Cd2CuHgTe4 (Pmm2)

This crystal was built from Cd2MnHgTe4 (Pmm2; itself a constructed crystal) by replacing Mn by Fe, then replacing Fe by Cu.

How was it computed?
Structure relaxed by r2SCAN in our DFT code. Relaxed separately: PBEsol (our DFT code) and the machine-learned potential MACE-MPA-0.

Computing times, on virtual CPUs of a shared AMD EPYC server
Method | k-points | One run
r2SCAN (our DFT code) | 5×5×4 | 2.9 min on 2 CPUs
r2SCAN (VASP) | 5×5×4 | not given
PBEsol (our DFT code) | 5×5×4 | 1.7 min on 2 CPUs
r2SCAN (our DFT code, second run) | 5×5×4 | 2.1 min on 2 CPUs
HSE06 (VASP) | 3×3×2 | not given
MACE-MPA-0 | n/a | under 1 s on 1 CPU
One run is the wall time to compute the 16-atom cell from scratch, at fixed geometry with those k-points, plus any analysis of its bands, orbitals and charges, which differs between methods.

The density of states is a broadened average over interpolated bands, and can be 20% or more from the value at the Fermi level itself.

Where are the atoms?
The crystal is orthorhombic, Pmm2 (No. 25), with a = 4.484 Å, b = 9.034 Å, c = 6.375 Å. Its sites are Cu 1b (0, 1/2, 0.988); Cd 2h (1/2, 0.264, 0.499); Te 1c (1/2, 0, 0.736), 1d (1/2, 1/2, 0.786), 2g (0, 0.272, 0.230); Hg 1a (0, 0, 0.012).

What is known of its stability?
At 0 K, MACE-MPA-0 finds no imaginary vibration in a supercell of 64 atoms.

What does the calculation predict?
Property | r2SCAN | PBEsol | MACE-MPA-0
Formation energy (eV/atom) | −0.308 | −0.192 | −0.277
Volume per atom (Å³) | 32.28 | 31.27 | 34.13
Bulk modulus (GPa) | n/a | n/a | 38
Density of states within 0.4 eV of E_F (states/eV per atom) | 0.45 | 0.43 | n/a

It has no band gap in r2SCAN.